Relaxed point defects in NaHo9Si6O26 (P3)

Each is one defect in a periodic cell, named by the atoms that it adds and removes. Nearby atoms may have rearranged, and its site needn't be the most stable one. Unless it was free, the lattice is the bulk crystal's, which may come from another functional.

Si in place of one Na atom (Ho27Na2O78Si19, charge +3), loosely relaxed in r2SCAN:
126
Lattice="9.2856 0 -6.7298 -4.6428 8.0415 -6.7298 4.6428 8.0415 6.7298" pbc="T T T"
Si 4.643 8.041 -13.269
Ho 4.642 8.043 -9.997
O 5.372 5.614 -9.796
O 2.176 8.624 -9.796
O 6.382 9.887 -9.796
O 7.69 5.3 -8.47
O 0.745 6.773 -8.469
O 5.494 12.052 -8.469
Ho 6.721 2.83 -8.406
Si 6.203 5.948 -8.433
O 3.42 6.889 -8.383
O 6.251 7.558 -8.383
Si 2.05 7.737 -8.433
Ho -0.91 8.85 -8.407
O 4.256 9.679 -8.383
Si 5.675 10.44 -8.433
Ho 8.119 12.45 -8.406
O 5.404 5.171 -7.246
O 1.777 8.818 -7.245
O 6.748 10.135 -7.246
Ho 9.208 5.337 -6.75
Ho 0.02 5.439 -6.749
Ho 4.702 13.348 -6.75
Na 4.643 8.043 -6.623
O 7.475 3.485 -6.427
O -0.719 7.87 -6.426
O 7.174 12.772 -6.426
O 2.499 4.737 -6.34
O 8.577 7.839 -6.339
O 2.85 11.55 -6.338
O 8.384 1.121 -5.301
O -3.221 8.264 -5.301
O 8.767 14.742 -5.3
O 4.528 2.714 -5.158
Si 8.253 2.779 -5.182
Si -1.72 7.546 -5.183
O 9.313 10.607 -5.158
O 0.086 10.804 -5.155
Si 7.396 13.8 -5.182
O 9.647 3.623 -5.058
Ho 5.713 4.557 -5.077
O -1.686 5.918 -5.061
Ho 1.09 8.856 -5.077
Ho 7.125 10.711 -5.076
O 5.968 14.585 -5.06
Ho 5.7 0.891 -5.018
Si 2.62 5.643 -4.983
O 7.726 5.837 -4.962
O 1.192 6.475 -4.961
Si 7.731 7.49 -4.983
Ho -2.08 10.704 -5.02
Si 3.577 10.993 -4.982
O 5.011 11.814 -4.962
Ho 10.308 12.533 -5.018
O 3.97 6.496 -4.936
O 6.317 8.231 -4.936
O 3.642 9.397 -4.935
O 7.268 3.116 -3.931
O -0.937 8.228 -3.93
O 7.594 12.78 -3.93
O 2.488 4.589 -3.711
O 8.711 7.902 -3.71
O 2.729 11.634 -3.71
Ho -0.021 5.203 -3.359
Ho 9.434 5.422 -3.359
Ho 4.643 8.041 -3.402
Ho 4.518 13.5 -3.36
O 5.445 5.327 -3.004
O 1.89 8.704 -3.004
O 6.593 10.094 -3.004
O 1.585 1.68 -2.904
O 11.681 8.574 -2.904
O 0.663 13.871 -2.904
O 4.734 2.631 -1.979
O -0.089 10.667 -1.978
O 9.283 10.826 -1.98
O 7.82 5.281 -1.764
O 0.664 6.669 -1.764
O 3.353 6.852 -1.822
O 6.319 7.519 -1.821
O 4.259 9.753 -1.821
O 5.443 12.173 -1.765
Ho 6.885 2.727 -1.697
O 0.606 3.853 -1.651
Ho 3.644 4.523 -1.684
Si 6.308 5.905 -1.745
Si 1.96 7.668 -1.745
Ho -1.083 8.755 -1.696
Ho 8.19 8.937 -1.683
Si 5.66 10.552 -1.745
Ho 2.096 10.665 -1.683
Ho 8.126 12.641 -1.697
O 3.035 13.634 -1.65
O 10.287 6.641 -1.65
Si 1.107 2.327 -1.477
Si 11.359 7.838 -1.477
Si 1.462 13.961 -1.476
O -0.109 1.423 -0.872
O 12.75 7.235 -0.872
O 1.289 15.466 -0.872
O 2.399 2.208 -0.512
O 5.488 5.26 -0.486
O 1.811 8.7 -0.485
O 10.817 9.016 -0.512
O 6.629 10.165 -0.486
O 0.714 12.901 -0.513
Na 4.643 8.042 -0.073
O 2.636 4.683 0.343
O 8.556 7.983 0.343
O 2.736 11.458 0.344
Si 2.711 5.665 1.624
O 7.689 5.926 1.633
O 1.288 6.461 1.632
Si 7.667 7.557 1.624
Si 3.55 10.903 1.625
O 4.952 11.738 1.632
Ho 5.732 4.689 1.65
O 4.044 6.539 1.673
O 6.244 8.274 1.673
Ho 1.194 8.774 1.651
O 3.641 9.312 1.673
Ho 7.001 10.661 1.651
O 2.621 4.688 2.954
O 8.559 7.967 2.954
O 2.749 11.471 2.954
Ho 4.642 8.043 3.236

Si in place of one Ho atom (Ho26Na3O78Si19, charge +1), loosely relaxed in r2SCAN:
126
Lattice="9.2856 0 -6.7298 -4.6428 8.0415 -6.7298 4.6428 8.0415 6.7298" pbc="T T T"
Ho 4.613 8.139 -10.191
O 6.15 10.013 -9.855
O 1.983 8.787 -9.773
O 5.555 5.878 -9.737
O 7.847 5.277 -8.463
O 0.674 6.799 -8.519
O 3.347 6.978 -8.483
Si 1.959 7.81 -8.464
Si 5.527 10.484 -8.45
Ho 3.668 4.725 -8.386
Si 6.48 6.128 -8.42
O 6.86 7.755 -8.367
Ho 8.072 12.579 -8.384
O 4.148 9.695 -8.33
O 5.457 12.092 -8.334
Si 7.844 8.996 -7.782
O 5.543 5.617 -7.201
O 1.72 8.836 -7.235
O 6.619 10.035 -7.245
Ho -0.083 5.467 -6.801
Na 4.558 7.975 -6.665
O 7.326 3.452 -6.382
O -0.773 7.815 -6.437
O 8.474 8.261 -6.411
O 2.76 11.549 -6.404
O 7.28 12.687 -6.311
O 3.053 4.595 -6.244
O 1.383 6.443 -5.293
O 9.63 3.698 -5.215
Ho 5.768 0.776 -5.112
O 8.276 1.303 -5.08
Si 8.204 2.896 -5.122
Ho 5.683 4.616 -5.138
O -1.604 5.802 -5.116
O 7.748 6.016 -5.143
Ho 1.116 8.797 -5.067
O 3.624 9.333 -5.099
Ho -2.241 10.607 -5.078
O -0.05 10.659 -5.052
O 9.283 10.792 -5.073
Si 3.541 10.922 -5.112
O 4.967 11.744 -5.064
Ho 1.026 12.572 -5.084
O 5.866 14.491 -5.076
Ho 2.481 2.628 -5.05
O 4.688 2.648 -5.05
Si 2.784 5.655 -5.035
Si -1.563 7.442 -5.048
Si 7.675 7.64 -5.044
O -2.96 8.204 -4.954
O 6.255 8.356 -5.01
Ho 7.112 10.732 -4.963
Ho 10.34 12.713 -5.04
Si 7.308 13.716 -5.047
O 8.612 14.625 -5.003
O 4.089 6.557 -4.85
O -0.507 7.711 -3.851
O 7.514 3.54 -3.789
O 8.644 8.132 -3.844
O 2.684 11.423 -3.821
O 2.477 4.705 -3.731
O 7.247 12.736 -3.73
Ho 9.281 5.281 -3.4
Ho 0.111 5.418 -3.415
Ho 4.604 8.205 -3.385
Ho 4.665 13.371 -3.365
O 1.852 1.893 -3.005
O 5.424 5.144 -2.964
O 2.091 8.675 -3.011
O 11.352 8.675 -3.047
O 6.544 10.063 -2.945
O 0.698 12.87 -2.833
O 6.304 7.498 -1.958
O 1.568 15.359 -2.011
Si 6.222 5.895 -1.756
O 9.953 6.718 -1.778
O 12.616 6.788 -1.774
O 3.515 6.939 -1.773
Si 11.263 7.68 -1.752
O 4.247 9.916 -1.763
O 9.322 10.842 -1.813
Ho 3.549 0.754 -1.724
O -0.388 1.637 -1.728
Si 1.043 2.383 -1.677
O 4.531 2.676 -1.741
Ho 6.708 2.771 -1.745
O 0.885 3.989 -1.68
Ho 3.527 4.602 -1.679
O 7.733 5.284 -1.733
O 0.929 6.579 -1.667
Si 2.081 7.7 -1.692
Ho 8.206 8.888 -1.705
O -0.394 10.065 -1.664
Ho 2.08 10.643 -1.747
Ho 11.496 10.707 -1.729
O 3.078 13.222 -1.732
Si 1.539 13.77 -1.739
Si 5.718 10.58 -1.629
O 5.636 12.207 -1.595
O 1.945 8.734 -0.454
O 11.066 8.738 -0.531
O 1.97 1.9 -0.439
O 5.423 5.358 -0.44
O 6.656 10.049 -0.416
O 0.714 13.305 -0.412
Ho 0.102 5.309 -0.07
Ho 9.159 5.407 -0.029
Na 4.673 8.008 0.014
Na 0.063 16.01 -0.026
O 8.496 7.823 0.311
O 2.629 11.418 0.347
O 2.661 4.67 0.43
O 4.972 11.795 1.545
O 1.269 6.517 1.622
Ho 1.209 8.953 1.633
Si 3.552 10.97 1.614
Si 2.664 5.649 1.741
Si 7.641 7.513 1.68
O 6.23 8.244 1.706
O 3.679 9.378 1.686
O 7.644 5.873 1.775
O 4.05 6.437 1.904
O 8.602 8.024 2.895
O 2.73 11.508 2.935
O 2.414 4.65 3.025
Ho 4.601 8.137 3.301
